Relaxed structures from a DFT study of interstitial H at the I2 stacking fault on (0001) in ZnO (P63mc)

They can include metastable forms and reference structures, such as a clean host or a free molecule. Learned potentials proposed many of the starting structures, and made any amorphous part.

A guest at one site (HO120Zn120, charge +1), relaxed in r2SCAN:
241
Lattice="9.7068 -5.6042 0 0 11.2085 0 -1.6178 -0.934 26.0828" pbc="T T T"
O 4.846 -2.808 1.966
O 8.077 -2.804 1.965
O -0.013 -0.007 1.962
O 3.227 -0.003 1.977
O 6.465 0 1.968
O 1.611 2.797 1.977
O 4.844 2.798 1.98
O 8.079 2.798 1.971
O -0.009 5.601 1.966
O 3.233 5.6 1.968
O 6.463 5.599 1.971
O 1.61 8.397 1.965
Zn 6.462 -3.742 2.584
Zn 1.604 -0.942 2.572
Zn 4.852 -0.94 2.575
Zn 8.081 -0.937 2.583
Zn -0.015 1.861 2.572
Zn 3.228 1.864 2.595
Zn 6.465 1.864 2.591
Zn 1.611 4.673 2.575
Zn 4.847 4.668 2.591
Zn 8.079 4.665 2.588
Zn -0.01 7.468 2.584
Zn 3.228 7.468 2.583
O 6.459 -3.746 4.569
O 1.595 -0.948 4.556
O 4.855 -0.944 4.56
O 8.078 -0.937 4.568
O -0.024 1.856 4.556
O 3.221 1.861 4.592
O 6.46 1.864 4.58
O 1.609 4.678 4.56
O 4.844 4.664 4.58
O 8.075 4.663 4.574
O -0.015 7.468 4.569
O 3.226 7.465 4.568
Zn 3.223 -0.035 5.141
Zn 1.581 2.81 5.141
Zn 4.843 -2.81 5.179
Zn 8.073 -2.805 5.176
Zn -0.013 -0.007 5.181
Zn 6.463 -0.006 5.188
Zn 4.849 2.8 5.183
Zn 8.081 2.798 5.189
Zn -0.013 5.6 5.179
Zn 3.226 5.601 5.188
Zn 6.463 5.6 5.189
Zn 1.607 8.395 5.176
O 3.217 -0.051 7.134
O 1.564 2.812 7.134
O 4.841 -2.807 7.165
O 8.069 -2.798 7.161
O -0.011 -0.006 7.17
O 6.458 0.005 7.179
O 4.822 2.785 7.196
O 8.076 2.798 7.18
O -0.011 5.596 7.165
O 3.233 5.591 7.179
O 6.46 5.597 7.18
O 1.611 8.388 7.161
Zn 3.165 1.828 7.573
Zn 6.457 -3.735 7.772
Zn 1.595 -0.96 7.779
Zn 4.846 -0.944 7.779
Zn 8.079 -0.935 7.785
Zn -0.035 1.862 7.779
Zn 6.46 1.867 7.786
Zn 1.605 4.67 7.779
Zn 4.847 4.662 7.786
Zn 8.081 4.666 7.789
Zn -0.006 7.461 7.772
Zn 3.229 7.465 7.785
O 3.02 1.745 9.649
O 6.473 -3.691 9.758
O 1.592 -0.959 9.765
O 4.857 -0.917 9.767
O 8.095 -0.915 9.769
O -0.036 1.859 9.765
O 6.517 1.879 9.788
H 3.841 2.221 9.813
O 1.634 4.666 9.767
O 4.885 4.705 9.788
O 8.079 4.665 9.78
O 0.04 7.453 9.758
O 3.254 7.469 9.769
Zn 4.853 -2.791 10.41
Zn 8.081 -2.771 10.413
Zn 3.213 -0.127 10.44
Zn -0.004 -0.001 10.411
Zn 6.477 -0.007 10.418
Zn 1.495 2.848 10.44
Zn 8.204 2.805 10.413
Zn 0.009 5.6 10.41
Zn 3.232 5.614 10.418
Zn 6.53 5.703 10.413
Zn 1.641 8.385 10.413
Zn 5.428 3.134 10.688
O 4.867 -2.791 12.387
O 8.104 -2.79 12.389
O 0.013 0.008 12.387
O 3.25 0.014 12.389
O 6.484 0.012 12.389
O 1.636 2.809 12.389
O 8.102 2.815 12.391
O 0.016 5.611 12.387
O 3.252 5.61 12.389
O 6.488 5.61 12.391
O 1.635 8.414 12.389
O 4.903 2.831 12.472
Zn 8.113 -4.651 13.043
Zn 3.251 -1.866 13.049
Zn 6.484 -1.86 13.04
Zn 1.626 0.939 13.044
Zn 8.106 0.938 13.039
Zn 0.009 3.75 13.049
Zn 1.631 6.546 13.04
Zn 4.864 6.552 13.039
Zn 0.028 9.352 13.044
Zn 4.872 0.924 13.054
Zn 3.235 3.758 13.054
Zn 6.56 3.788 13.151
O 8.103 -4.662 15.012
O 3.249 -1.86 15.013
O 6.483 -1.861 15.01
O 1.63 0.942 15.01
O 4.865 0.941 15.018
O 8.1 0.943 15.009
O 0.013 3.744 15.013
O 3.247 3.743 15.018
O 1.63 6.546 15.01
O 4.866 6.544 15.009
O 0.013 9.349 15.012
O 6.495 3.75 15.079
Zn 6.483 -3.728 15.658
Zn 1.633 -0.926 15.661
Zn 4.867 -0.93 15.663
Zn 8.1 -0.926 15.658
Zn 0.014 1.878 15.661
Zn 3.246 1.875 15.664
Zn 6.484 1.862 15.677
Zn 1.628 4.681 15.663
Zn 4.854 4.685 15.677
Zn 8.126 4.692 15.691
Zn 0.012 7.479 15.658
Zn 3.247 7.479 15.658
O 6.48 -3.73 17.625
O 1.627 -0.929 17.626
O 4.862 -0.929 17.627
O 8.098 -0.928 17.624
O 0.009 1.874 17.626
O 3.243 1.873 17.628
O 6.48 1.871 17.638
O 1.626 4.676 17.627
O 4.859 4.677 17.638
O 8.104 4.679 17.649
O 0.009 7.478 17.625
O 3.244 7.478 17.624
Zn 8.098 -4.657 18.276
Zn 3.244 -1.863 18.268
Zn 6.48 -1.862 18.267
Zn 1.625 0.939 18.269
Zn 4.859 0.938 18.272
Zn 8.101 0.938 18.271
Zn 0.008 3.742 18.268
Zn 3.241 3.74 18.272
Zn 6.48 3.742 18.27
Zn 1.627 6.544 18.267
Zn 4.862 6.548 18.271
Zn 0.015 9.342 18.276
O 8.094 -4.665 20.243
O 3.24 -1.865 20.237
O 6.476 -1.865 20.237
O 1.622 0.937 20.238
O 4.857 0.937 20.24
O 8.095 0.936 20.239
O 0.005 3.739 20.237
O 3.239 3.739 20.24
O 6.476 3.74 20.24
O 1.623 6.541 20.237
O 4.858 6.543 20.239
O 0.007 9.343 20.243
Zn 6.475 -3.732 20.874
Zn 1.624 -0.93 20.875
Zn 4.858 -0.932 20.873
Zn 8.094 -0.932 20.872
Zn 0.006 1.872 20.875
Zn 3.239 1.871 20.874
Zn 6.476 1.871 20.871
Zn 1.621 4.674 20.873
Zn 4.857 4.674 20.871
Zn 8.094 4.674 20.873
Zn 0.005 7.474 20.874
Zn 3.239 7.476 20.872
O 6.471 -3.735 22.847
O 1.619 -0.932 22.848
O 4.853 -0.933 22.846
O 8.09 -0.934 22.845
O 0.001 1.869 22.848
O 3.235 1.868 22.847
O 6.47 1.868 22.844
O 1.618 4.67 22.846
O 4.852 4.671 22.844
O 8.089 4.671 22.847
O 0 7.473 22.847
O 3.236 7.474 22.845
Zn 8.09 -4.669 23.473
Zn 3.236 -1.867 23.475
Zn 6.471 -1.867 23.472
Zn 1.618 0.935 23.478
Zn 4.853 0.935 23.474
Zn 8.088 0.935 23.471
Zn 0 3.737 23.475
Zn 3.236 3.736 23.474
Zn 6.47 3.736 23.47
Zn 1.618 6.538 23.472
Zn 4.853 6.538 23.471
Zn 0.001 9.341 23.473
O 6.466 -1.869 25.448
O 8.083 0.933 25.448
O 6.465 3.733 25.447
O 1.614 6.535 25.448
O 4.849 6.535 25.448
O 8.086 -4.67 25.451
O 3.231 -1.869 25.453
O 1.615 0.933 25.455
O 4.848 0.934 25.451
O -0.004 3.734 25.453
O 3.232 3.732 25.451
O -0.002 9.339 25.451
Zn 6.465 -3.737 26.067
Zn 1.614 -0.935 26.075
Zn 4.85 -0.934 26.07
Zn 8.084 -0.935 26.068
Zn -0.003 1.866 26.075
Zn 3.232 1.867 26.079
Zn 6.466 1.867 26.072
Zn 1.616 4.668 26.07
Zn 4.849 4.667 26.072
Zn 8.083 4.667 26.064
Zn -0.004 7.468 26.067
Zn 3.232 7.469 26.068

A guest at one site (HO120Zn120, charge +1), relaxed in r2SCAN:
241
Lattice="9.7068 -5.6042 0 0 11.2085 0 -1.6178 -0.934 26.0828" pbc="T T T"
Zn 3.237 0.005 0.006
Zn 1.622 2.802 0.006
Zn 4.852 2.802 0.005
O -0.008 -0.003 1.949
O 6.48 -0.003 1.949
O 3.237 5.616 1.949
O 4.854 -2.808 1.951
O 8.084 -2.796 1.951
O 3.237 0.011 2.006
O 1.627 2.799 2.006
O 4.846 2.799 2.006
O 8.096 2.808 1.951
O -0.006 5.609 1.951
O 6.479 5.609 1.951
O 1.619 8.4 1.951
Zn 6.472 -3.735 2.573
Zn 1.599 -0.946 2.552
Zn 4.874 -0.946 2.552
Zn 8.094 -0.935 2.579
Zn -0.02 1.859 2.552
Zn 3.237 1.87 2.633
Zn 6.493 1.859 2.552
Zn 1.617 4.695 2.552
Zn 4.856 4.695 2.552
Zn 8.085 4.669 2.579
Zn 0.001 7.474 2.573
Zn 3.236 7.479 2.579
O 1.584 -0.955 4.54
O 4.889 -0.955 4.54
O -0.035 1.851 4.54
O 6.508 1.851 4.54
O 1.617 4.713 4.54
O 4.856 4.713 4.54
O 6.472 -3.735 4.555
O 8.099 -0.938 4.562
O 8.081 4.666 4.562
O 0.001 7.474 4.555
O 3.236 7.485 4.562
O 3.237 1.87 4.7
Zn 3.237 -0.122 5.084
Zn 1.511 2.866 5.084
Zn 4.961 2.866 5.084
Zn 4.861 -2.817 5.192
Zn 8.072 -2.798 5.192
Zn -0.013 -0.006 5.189
Zn 6.486 -0.006 5.189
Zn 8.108 2.806 5.192
Zn -0.01 5.62 5.192
Zn 3.236 5.622 5.189
Zn 6.483 5.62 5.193
Zn 1.612 8.391 5.192
Zn 3.236 1.869 6.966
O 3.236 -0.035 7.117
O 1.587 2.822 7.117
O 4.885 2.822 7.117
O 4.853 -2.801 7.17
O 8.089 -2.8 7.17
O 0.005 0.004 7.168
O 6.467 0.004 7.168
O 8.09 2.804 7.17
O 0 5.605 7.17
O 3.236 5.6 7.168
O 6.473 5.605 7.17
O 1.619 8.407 7.17
Zn 6.472 -3.735 7.801
Zn 1.611 -0.938 7.802
Zn 4.861 -0.938 7.802
Zn 8.088 -0.932 7.801
Zn -0.007 1.866 7.802
Zn 6.48 1.866 7.802
Zn 1.618 4.68 7.802
Zn 4.855 4.68 7.802
Zn 8.091 4.672 7.801
Zn 0.001 7.474 7.801
Zn 3.236 7.472 7.801
H 3.237 1.87 9.052
O 6.472 -3.735 9.775
O 1.619 -0.933 9.776
O 4.853 -0.933 9.776
O 8.088 -0.931 9.776
O 0.001 1.87 9.776
O 6.472 1.871 9.776
O 1.618 4.671 9.776
O 4.855 4.671 9.776
O 8.092 4.673 9.776
O 0.001 7.474 9.775
O 3.236 7.472 9.776
O 3.236 1.869 10.016
Zn 4.857 -2.814 10.421
Zn 8.077 -2.796 10.421
Zn -0.003 0 10.424
Zn 6.475 0 10.424
Zn 8.102 2.808 10.421
Zn -0.009 5.614 10.421
Zn 3.236 5.609 10.424
Zn 6.482 5.614 10.421
Zn 1.616 8.395 10.421
Zn 3.236 -0.127 10.505
Zn 1.507 2.868 10.505
Zn 4.966 2.868 10.506
O 4.853 -2.802 12.395
O 8.09 -2.799 12.395
O 0.004 0.003 12.396
O 3.237 -0.008 12.444
O 6.469 0.004 12.396
O 1.611 2.808 12.444
O 4.862 2.808 12.445
O 8.09 2.805 12.395
O -0.001 5.605 12.395
O 3.237 5.602 12.396
O 6.474 5.605 12.395
O 1.62 8.407 12.395
Zn 8.091 -4.666 13.043
Zn 6.47 -1.867 13.043
Zn 8.089 0.938 13.043
Zn 1.617 6.538 13.043
Zn 4.856 6.538 13.043
Zn 0.004 9.342 13.043
Zn 3.237 -1.891 13.071
Zn 1.611 0.931 13.07
Zn 4.863 0.931 13.07
Zn -0.02 3.75 13.071
Zn 3.237 3.747 13.07
Zn 6.493 3.75 13.072
O 8.091 -4.667 15.015
O 3.237 -1.873 15.035
O 6.47 -1.866 15.016
O 1.618 0.935 15.036
O 4.856 0.935 15.037
O 8.089 0.938 15.016
O -0.005 3.742 15.035
O 3.237 3.74 15.037
O 6.478 3.741 15.036
O 1.618 6.538 15.016
O 4.855 6.538 15.016
O 0.003 9.342 15.015
Zn 6.473 -3.734 15.658
Zn 1.618 -0.936 15.668
Zn 4.855 -0.936 15.668
Zn 8.081 -0.927 15.666
Zn -0.002 1.871 15.668
Zn 3.236 1.87 15.672
Zn 6.476 1.871 15.669
Zn 1.616 4.674 15.668
Zn 4.857 4.674 15.669
Zn 8.099 4.677 15.666
Zn 0.001 7.474 15.658
Zn 3.237 7.464 15.666
O 6.473 -3.734 17.629
O 1.619 -0.933 17.636
O 4.855 -0.933 17.637
O 8.088 -0.931 17.635
O 0 1.87 17.636
O 3.236 1.87 17.64
O 6.473 1.87 17.638
O 1.618 4.673 17.637
O 4.855 4.673 17.638
O 8.093 4.674 17.634
O 0.002 7.475 17.629
O 3.236 7.472 17.635
Zn 8.09 -4.667 18.269
Zn 3.236 -1.867 18.267
Zn 6.472 -1.868 18.269
Zn 1.618 0.935 18.27
Zn 4.855 0.935 18.269
Zn 8.092 0.937 18.268
Zn 0 3.738 18.267
Zn 3.236 3.738 18.269
Zn 6.475 3.739 18.268
Zn 1.617 6.541 18.269
Zn 4.856 6.541 18.268
Zn 0.002 9.341 18.268
O 8.092 -4.668 20.241
O 3.236 -1.865 20.241
O 6.472 -1.866 20.243
O 1.619 0.936 20.243
O 4.853 0.936 20.242
O 8.091 0.936 20.241
O 0.002 3.737 20.241
O 3.236 3.737 20.242
O 6.475 3.739 20.242
O 1.619 6.539 20.243
O 4.856 6.541 20.241
O 0.003 9.344 20.241
Zn 6.474 -3.735 20.867
Zn 1.619 -0.93 20.872
Zn 4.853 -0.931 20.869
Zn 8.092 -0.933 20.865
Zn 0.003 1.87 20.872
Zn 3.235 1.869 20.871
Zn 6.471 1.87 20.865
Zn 1.619 4.67 20.869
Zn 4.854 4.672 20.865
Zn 8.093 4.674 20.87
Zn 0.001 7.476 20.867
Zn 3.237 7.476 20.865
O 6.476 -3.737 22.844
O 1.619 -0.928 22.85
O 4.852 -0.931 22.848
O 8.094 -0.934 22.842
O 0.005 1.868 22.85
O 3.233 1.868 22.849
O 6.469 1.867 22.842
O 1.619 4.669 22.848
O 4.851 4.67 22.842
O 8.093 4.674 22.848
O 0.001 7.479 22.844
O 3.237 7.479 22.842
Zn 8.094 -4.666 23.471
Zn 3.234 -1.864 23.471
Zn 6.473 -1.866 23.454
Zn 1.619 0.936 23.482
Zn 4.851 0.938 23.47
Zn 8.09 0.936 23.456
Zn 0.001 3.734 23.471
Zn 3.237 3.734 23.47
Zn 6.472 3.738 23.454
Zn 1.619 6.541 23.454
Zn 4.854 6.54 23.456
Zn 0.005 9.345 23.471
O 6.472 -1.866 25.434
O 8.09 0.936 25.436
O 6.473 3.738 25.434
O 1.619 6.54 25.434
O 4.855 6.54 25.436
O 8.097 -4.663 25.455
O 3.229 -1.863 25.455
O 1.619 0.936 25.468
O 4.848 0.941 25.454
O 0 3.73 25.455
O 3.238 3.73 25.454
O 0.009 9.345 25.455
Zn 4.858 -0.934 26.049
Zn 1.619 4.676 26.049
Zn 8.087 4.67 26.049
Zn 6.469 -3.731 26.051
Zn 8.086 -0.931 26.051
Zn 6.476 1.873 26.051
Zn 4.859 4.674 26.051
Zn 0.002 7.469 26.051
Zn 3.236 7.469 26.051

A guest at one site (HO120Zn120, charge +1), relaxed in r2SCAN:
241
Lattice="9.7068 -5.6042 0 0 11.2085 0 -1.6178 -0.934 26.0828" pbc="T T T"
Zn 4.855 -2.798 0
Zn 8.092 -2.8 -0.002
Zn 0.003 0.004 0.003
Zn 3.237 0.004 0.003
Zn 6.472 0.003 -0.001
Zn 1.619 2.805 0
Zn 8.091 2.805 -0.002
Zn 0.003 5.608 -0.002
Zn 6.473 5.608 -0.001
Zn 1.62 8.411 0.001
O 4.855 -2.805 1.976
O 8.094 -2.807 1.974
O 0.003 -0.003 1.98
O 3.237 -0.003 1.979
O 6.473 -0.005 1.975
O 1.62 2.798 1.977
O 4.853 2.798 1.973
O 8.091 2.799 1.975
O 0.003 5.601 1.974
O 3.236 5.601 1.972
O 6.473 5.6 1.975
O 1.62 8.406 1.977
Zn 6.475 -3.739 2.592
Zn 1.62 -0.937 2.604
Zn 4.855 -0.937 2.599
Zn 8.093 -0.938 2.592
Zn 0.003 1.865 2.602
Zn 3.237 1.865 2.601
Zn 6.472 1.865 2.591
Zn 1.62 4.667 2.597
Zn 4.853 4.666 2.592
Zn 8.091 4.667 2.598
Zn 0.003 7.469 2.594
Zn 3.237 7.468 2.594
O 6.476 -3.745 4.571
O 1.62 -0.943 4.587
O 4.855 -0.944 4.581
O 8.095 -0.945 4.572
O 0.003 1.858 4.584
O 3.237 1.858 4.584
O 6.47 1.859 4.57
O 1.62 4.66 4.578
O 4.852 4.659 4.572
O 8.092 4.66 4.58
O 0.004 7.462 4.574
O 3.236 7.462 4.574
Zn 4.856 -2.817 5.185
Zn 8.09 -2.81 5.194
Zn 0 -0.009 5.199
Zn 3.24 -0.009 5.199
Zn 6.479 -0.008 5.183
Zn 1.62 2.795 5.198
Zn 4.857 2.794 5.193
Zn 8.091 2.787 5.184
Zn 0.002 5.595 5.192
Zn 3.238 5.595 5.193
Zn 6.468 5.596 5.182
Zn 1.62 8.394 5.194
O 4.858 -2.83 7.167
O 8.09 -2.817 7.179
O -0.005 -0.017 7.191
O 3.244 -0.016 7.191
O 6.485 -0.014 7.165
O 1.62 2.791 7.187
O 4.856 2.788 7.178
O 8.089 2.774 7.167
O 0.002 5.592 7.176
O 3.237 5.592 7.176
O 6.461 5.59 7.164
O 1.62 8.389 7.18
Zn 6.475 -3.757 7.791
Zn 1.62 -0.954 7.779
Zn 4.878 -0.963 7.756
Zn 8.095 -0.948 7.794
Zn 6.471 1.847 7.791
Zn -0.001 1.858 7.786
Zn 3.241 1.859 7.786
Zn 8.068 4.641 7.756
Zn 1.62 4.667 7.786
Zn 4.851 4.656 7.794
Zn 0 7.457 7.794
Zn 3.24 7.457 7.794
O 4.904 -0.984 9.743
O 8.042 4.62 9.743
O 6.488 -3.768 9.775
O 8.106 -0.956 9.779
O 1.62 -0.943 9.78
O 0.011 1.846 9.786
O 3.229 1.846 9.786
O 6.459 1.836 9.775
O 4.841 4.648 9.779
O 1.62 4.672 9.778
O 0 7.462 9.781
O 3.24 7.462 9.781
Zn -0.065 -0.054 10.284
Zn 3.304 -0.054 10.284
Zn 4.872 -2.839 10.397
Zn 8.091 -2.82 10.4
Zn 6.491 -0.026 10.403
Zn 1.62 2.824 10.35
Zn 4.856 2.784 10.4
Zn 8.074 2.765 10.397
Zn -0.001 5.599 10.407
Zn 3.24 5.599 10.407
Zn 6.455 5.578 10.403
Zn 1.62 8.389 10.398
O -0.052 -0.053 12.321
O 3.291 -0.053 12.321
O 4.868 -2.829 12.384
O 8.097 -2.821 12.388
O 6.475 -0.022 12.39
Zn 1.619 0.811 12.37
O 1.62 2.731 12.414
O 4.849 2.783 12.388
O 8.078 2.775 12.384
O 0.01 5.576 12.394
O 3.229 5.576 12.394
O 6.471 5.582 12.39
O 1.62 8.394 12.387
Zn 8.075 -4.68 13.02
Zn 3.253 -1.914 13.009
Zn 6.477 -1.887 13.023
Zn 4.872 0.924 13.02
Zn 8.095 0.908 13.018
Zn -0.008 3.717 13.028
Zn 3.247 3.717 13.029
Zn 6.469 3.717 13.023
Zn 1.62 6.523 13.026
Zn 4.852 6.513 13.018
Zn -0.013 9.295 13.009
H 1.621 1.483 14.316
O 8.083 -4.661 15.002
O 6.48 -1.858 15.005
O 3.239 -1.837 14.987
O 4.863 0.943 15.002
O 8.101 0.951 14.998
O 0.003 3.749 15.01
O 3.237 3.749 15.01
O 6.467 3.746 15.005
O 1.62 6.554 15.006
O 4.845 6.556 14.998
O 0.001 9.372 14.987
O 1.62 1.066 15.191
Zn 6.452 -3.724 15.646
Zn 1.62 -0.965 15.633
Zn 8.085 -0.905 15.648
Zn 6.494 1.88 15.646
Zn 4.861 4.7 15.648
Zn 0.005 7.492 15.642
Zn 3.234 7.492 15.642
Zn 4.867 -0.926 15.65
Zn 1.62 4.691 15.658
Zn 8.079 4.678 15.65
Zn -0.155 1.958 15.77
Zn 3.394 1.959 15.771
O 6.472 -3.72 17.615
O 1.62 -0.891 17.587
O 4.857 -0.915 17.617
O 8.093 -0.913 17.618
O 6.474 1.884 17.615
O 1.62 4.69 17.626
O 4.853 4.692 17.618
O 8.089 4.689 17.617
O 0.005 7.502 17.61
O 3.235 7.502 17.61
O -0.017 1.894 17.692
O 3.256 1.894 17.692
Zn 8.063 -4.667 18.299
Zn 6.476 -1.852 18.263
Zn 3.233 -1.84 18.258
Zn 4.883 0.937 18.299
Zn 1.62 0.959 18.287
Zn 8.098 0.959 18.261
Zn 0.001 3.781 18.299
Zn 3.239 3.781 18.299
Zn 6.47 3.752 18.262
Zn 1.62 6.565 18.259
Zn 4.849 6.563 18.261
Zn 0.006 9.369 18.258
O 6.473 -1.853 20.23
O 3.234 -1.849 20.224
O 1.62 0.95 20.247
O 8.093 0.952 20.228
O 6.474 3.751 20.23
O 1.62 6.556 20.226
O 4.854 6.556 20.228
O 0.006 9.359 20.223
O 8.085 -4.658 20.256
O 4.862 0.946 20.256
O 0.002 3.759 20.257
O 3.238 3.759 20.257
Zn 6.467 -3.718 20.882
Zn 1.62 -0.92 20.881
Zn 4.854 -0.927 20.88
Zn 8.084 -0.913 20.881
Zn -0.001 1.885 20.882
Zn 3.24 1.885 20.882
Zn 6.48 1.887 20.882
Zn 1.62 4.696 20.889
Zn 4.863 4.692 20.881
Zn 8.093 4.677 20.88
Zn 0.004 7.491 20.87
Zn 3.236 7.491 20.87
O 6.471 -3.726 22.849
O 1.619 -0.926 22.847
O 4.854 -0.927 22.847
O 8.088 -0.922 22.848
O 6.475 1.879 22.849
O 4.858 4.682 22.849
O 8.092 4.677 22.847
O 0.003 7.484 22.839
O 3.237 7.484 22.839
O 0.001 1.878 22.85
O 3.238 1.878 22.851
O 1.62 4.683 22.855
Zn 8.09 -4.662 23.48
Zn 3.237 -1.859 23.483
Zn 6.473 -1.858 23.484
Zn 1.619 0.943 23.482
Zn 4.857 0.942 23.48
Zn 8.094 0.946 23.482
Zn 0 3.746 23.481
Zn 3.239 3.747 23.481
Zn 6.474 3.746 23.485
Zn 4.852 6.55 23.482
Zn 1.62 6.553 23.482
Zn 0.002 9.349 23.484
O 8.091 -4.668 25.453
O 3.236 -1.865 25.454
O 6.473 -1.865 25.456
O 1.619 0.936 25.455
O 4.856 0.937 25.453
O 8.093 0.938 25.454
O 0.001 3.738 25.453
O 3.238 3.74 25.454
O 6.474 3.74 25.456
O 1.619 6.544 25.453
O 4.854 6.542 25.454
O 0.002 9.344 25.455
Zn 3.237 1.871 26.079
Zn 1.619 4.674 26.078
